Relaxed structures: R-3m KPrO2(0001) on F-43m InSb(110)

10 cells of KPrO2(0001) on 4 of InSb(110), with [1-100] along [001]; the film is strained by +3.3% and +1.2% in the plane and −1.5% along its normal. The learned potential PET-MAD placed the film on the substrate, for up to three pairs of terminations. DFT then relaxed up to 6 Å on each side of the interface, with the rest of the substrate held and the rest of the film rigid, and the same atoms of each slab alone.

The interface (40 In, 30 K, 60 O, 30 Pr and 40 Sb atoms), relaxed in r2SCAN+rVV10:
200
Lattice="0 6.5275 0 -18.4626 0 0 0 0 53.76" pbc="T T F"
Sb -13.847 5.098 6.608
Sb -9.231 5.098 6.608
Sb -4.616 5.098 6.608
Sb 0 5.098 6.608
In -16.158 3.734 7.426
In -11.542 3.734 7.426
In -6.927 3.734 7.426
In -2.311 3.734 7.426
In -18.456 6.472 9.109
In -13.841 6.472 9.109
In -9.225 6.472 9.109
In -4.609 6.472 9.109
Sb -16.149 1.583 9.204
Sb -11.533 1.583 9.204
Sb -6.917 1.583 9.204
Sb -2.302 1.583 9.204
In -16.155 3.264 11.478
In -11.539 3.264 11.478
In -6.923 3.264 11.478
In -2.308 3.264 11.478
Sb -13.847 4.896 11.478
Sb -9.231 4.896 11.478
Sb -4.616 4.896 11.478
Sb 0 4.896 11.478
In -13.847 0 13.786
In -9.231 0 13.786
In -4.616 0 13.786
In 0 0 13.786
Sb -16.155 1.632 13.786
Sb -11.539 1.632 13.786
Sb -6.923 1.632 13.786
Sb -2.308 1.632 13.786
In -16.155 3.264 16.093
In -11.539 3.264 16.093
In -6.923 3.264 16.093
In -2.308 3.264 16.093
Sb -13.847 4.896 16.093
Sb -9.231 4.896 16.093
Sb -4.616 4.896 16.093
Sb 0 4.896 16.093
In -13.847 0 18.401
In -9.231 0 18.401
In -4.616 0 18.401
In 0 0 18.401
Sb -16.155 1.632 18.401
Sb -11.539 1.632 18.401
Sb -6.923 1.632 18.401
Sb -2.308 1.632 18.401
In -16.155 3.264 20.709
In -11.539 3.264 20.709
In -6.923 3.264 20.709
In -2.308 3.264 20.709
Sb -13.847 4.896 20.709
Sb -9.231 4.896 20.709
Sb -4.616 4.896 20.709
Sb 0 4.896 20.709
In -13.847 0 23.017
In -9.231 0 23.017
In -4.616 0 23.017
In 0 0 23.017
Sb -16.155 1.632 23.017
Sb -11.539 1.632 23.017
Sb -6.923 1.632 23.017
Sb -2.308 1.632 23.017
Sb -13.864 4.815 25.273
Sb -9.218 4.809 25.266
In -11.542 3.164 25.421
In -6.83 3.245 25.395
In -16.263 3.266 25.378
Sb -4.53 4.961 25.417
Sb -0.114 4.968 25.425
In -2.331 3.071 25.532
In -13.869 0.612 26.827
In -9.201 0.605 26.822
In -4.41 0.907 26.975
In -0.192 0.899 27.018
Sb -11.531 1.72 27.933
Sb -6.958 1.832 27.912
Sb -16.115 1.858 27.891
Sb -2.309 2.147 28.585
K -2.234 5.276 29.024
K -9.615 4.573 29.145
K -16.972 4.889 29.095
K -5.939 4.852 29.096
K -13.294 4.6 29.151
O -2.227 2.644 30.564
O -11.455 5.82 30.792
O -7.753 5.845 30.786
O -15.154 5.852 30.784
O -4.057 5.867 30.775
O -0.393 5.872 30.766
O -17.002 2.79 30.895
O -5.905 2.787 30.896
O -13.305 2.766 30.961
O -9.606 2.762 30.962
Pr -13.289 0.536 31.88
Pr -9.617 0.534 31.871
Pr -16.973 0.575 31.855
Pr -5.937 0.571 31.853
Pr -2.224 0.453 32.006
Pr -4.138 3.807 32.04
Pr -0.311 3.809 32.029
Pr -15.128 3.783 32.076
Pr -11.455 3.772 32.115
Pr -7.782 3.78 32.078
O -15.182 1.557 33.14
O -7.728 1.555 33.139
O -4.026 1.595 33.108
O -0.42 1.599 33.104
O -11.454 1.541 33.154
O -17.061 4.912 33.19
O -13.32 4.924 33.236
O -9.59 4.923 33.234
O -5.852 4.908 33.196
O -2.221 4.889 33.163
K -16.994 2.7 35.042
K -13.301 2.7 35.042
K -9.609 2.7 35.042
K -5.916 2.7 35.042
K -2.224 2.7 35.042
K -15.148 5.964 35.042
K -11.455 5.964 35.042
K -7.763 5.964 35.042
K -4.07 5.964 35.042
K -0.377 5.964 35.042
O -16.993 0.521 36.92
O -13.301 0.521 36.92
O -9.608 0.521 36.92
O -5.916 0.521 36.92
O -2.223 0.521 36.92
O -15.147 3.785 36.92
O -11.455 3.785 36.92
O -7.762 3.785 36.92
O -4.07 3.785 36.92
O -0.377 3.785 36.92
Pr -15.147 1.612 38.097
Pr -11.455 1.612 38.097
Pr -7.762 1.612 38.097
Pr -4.07 1.612 38.097
Pr -0.377 1.612 38.097
Pr -16.993 4.876 38.097
Pr -13.301 4.876 38.097
Pr -9.608 4.876 38.097
Pr -5.916 4.876 38.097
Pr -2.223 4.876 38.097
O -16.994 2.703 39.273
O -13.301 2.703 39.273
O -9.609 2.703 39.273
O -5.916 2.703 39.273
O -2.224 2.703 39.273
O -15.147 5.966 39.273
O -11.455 5.966 39.273
O -7.762 5.966 39.273
O -4.07 5.966 39.273
O -0.377 5.966 39.273
K -16.994 0.524 41.153
K -13.301 0.524 41.153
K -9.609 0.524 41.153
K -5.916 0.524 41.153
K -2.224 0.524 41.153
K -15.148 3.788 41.153
K -11.455 3.788 41.153
K -7.763 3.788 41.153
K -4.07 3.788 41.153
K -0.377 3.788 41.153
O -16.998 4.816 42.979
O -13.306 4.816 42.979
O -9.613 4.816 42.979
O -5.921 4.816 42.979
O -2.228 4.816 42.979
O -15.15 1.672 43.051
O -11.457 1.672 43.051
O -7.765 1.672 43.051
O -4.072 1.672 43.051
O -0.38 1.672 43.051
Pr -15.155 5.974 44.103
Pr -11.462 5.974 44.103
Pr -7.77 5.974 44.103
Pr -4.077 5.974 44.103
Pr -0.384 5.974 44.103
Pr -17.001 2.68 44.336
Pr -13.308 2.68 44.336
Pr -9.616 2.68 44.336
Pr -5.923 2.68 44.336
Pr -2.231 2.68 44.336
O -16.998 0.45 45.278
O -13.305 0.45 45.278
O -9.613 0.45 45.278
O -5.92 0.45 45.278
O -2.228 0.45 45.278
O -15.151 3.914 45.46
O -11.459 3.914 45.46
O -7.766 3.914 45.46
O -4.074 3.914 45.46
O -0.381 3.914 45.46
K -16.995 5.058 47.018
K -13.303 5.058 47.018
K -9.611 5.058 47.018
K -5.918 5.058 47.018
K -2.225 5.058 47.018

The strained slab of R-3m KPrO2(0001) alone (30 K, 60 O and 30 Pr atoms), relaxed in r2SCAN+rVV10:
120
Lattice="0 6.5275 0 -18.4626 0 0 0 0 32" pbc="T T F"
K -16.992 4.799 7.13
K -13.3 4.799 7.129
K -9.608 4.8 7.129
K -5.913 4.799 7.129
K -2.223 4.799 7.13
O -15.146 5.918 8.623
O -11.454 5.918 8.623
O -7.761 5.918 8.623
O -4.069 5.918 8.623
O -0.377 5.918 8.623
O -16.993 2.884 8.811
O -13.3 2.884 8.811
O -9.608 2.884 8.811
O -5.915 2.884 8.811
O -2.223 2.884 8.811
Pr -16.994 0.654 9.768
Pr -13.301 0.654 9.768
Pr -9.608 0.654 9.768
Pr -5.916 0.654 9.768
Pr -2.224 0.654 9.768
Pr -15.147 3.878 10.002
Pr -11.454 3.878 10.001
Pr -7.762 3.878 10.001
Pr -4.069 3.878 10.002
Pr -0.377 3.878 10.001
O -15.147 1.646 11.024
O -11.454 1.646 11.023
O -7.762 1.646 11.023
O -4.069 1.646 11.024
O -0.377 1.646 11.023
O -16.993 5.042 11.113
O -13.301 5.041 11.113
O -9.608 5.042 11.113
O -5.916 5.042 11.113
O -2.223 5.041 11.114
K -16.995 2.802 12.945
K -13.302 2.802 12.945
K -9.61 2.802 12.945
K -5.917 2.802 12.945
K -2.224 2.802 12.945
K -15.148 6.065 12.945
K -11.456 6.065 12.945
K -7.763 6.065 12.945
K -4.071 6.065 12.945
K -0.378 6.065 12.945
O -16.994 0.623 14.824
O -13.302 0.623 14.824
O -9.609 0.623 14.824
O -5.917 0.623 14.824
O -2.224 0.623 14.824
O -15.148 3.887 14.824
O -11.455 3.887 14.824
O -7.763 3.887 14.824
O -4.07 3.887 14.824
O -0.378 3.887 14.824
Pr -15.148 1.714 16
Pr -11.456 1.714 16
Pr -7.763 1.714 16
Pr -4.07 1.714 16
Pr -0.378 1.714 16
Pr -16.994 4.978 16
Pr -13.302 4.978 16
Pr -9.609 4.978 16
Pr -5.917 4.978 16
Pr -2.224 4.978 16
O -16.994 2.804 17.177
O -13.302 2.804 17.177
O -9.609 2.804 17.177
O -5.917 2.804 17.177
O -2.224 2.804 17.177
O -15.148 6.068 17.177
O -11.456 6.068 17.177
O -7.763 6.068 17.177
O -4.071 6.068 17.177
O -0.378 6.068 17.177
K -16.995 0.626 19.056
K -13.302 0.626 19.056
K -9.61 0.626 19.056
K -5.917 0.626 19.056
K -2.224 0.626 19.056
K -15.148 3.89 19.056
K -11.456 3.89 19.056
K -7.763 3.89 19.056
K -4.071 3.89 19.056
K -0.378 3.89 19.056
O -16.999 4.918 20.882
O -13.307 4.918 20.882
O -9.614 4.918 20.882
O -5.921 4.918 20.882
O -2.229 4.918 20.882
O -15.151 1.774 20.954
O -11.458 1.774 20.954
O -7.766 1.774 20.954
O -4.073 1.774 20.954
O -0.381 1.774 20.954
Pr -15.155 6.076 22.006
Pr -11.463 6.076 22.006
Pr -7.77 6.076 22.006
Pr -4.078 6.076 22.006
Pr -0.385 6.076 22.006
Pr -17.002 2.782 22.239
Pr -13.309 2.782 22.239
Pr -9.617 2.782 22.239
Pr -5.924 2.782 22.239
Pr -2.232 2.782 22.239
O -16.999 0.552 23.181
O -13.306 0.552 23.181
O -9.614 0.552 23.181
O -5.921 0.552 23.181
O -2.228 0.552 23.181
O -15.152 4.016 23.363
O -11.46 4.016 23.363
O -7.767 4.016 23.363
O -4.075 4.016 23.363
O -0.382 4.016 23.363
K -16.996 5.16 24.921
K -13.304 5.16 24.921
K -9.611 5.16 24.921
K -5.919 5.16 24.921
K -2.226 5.16 24.921
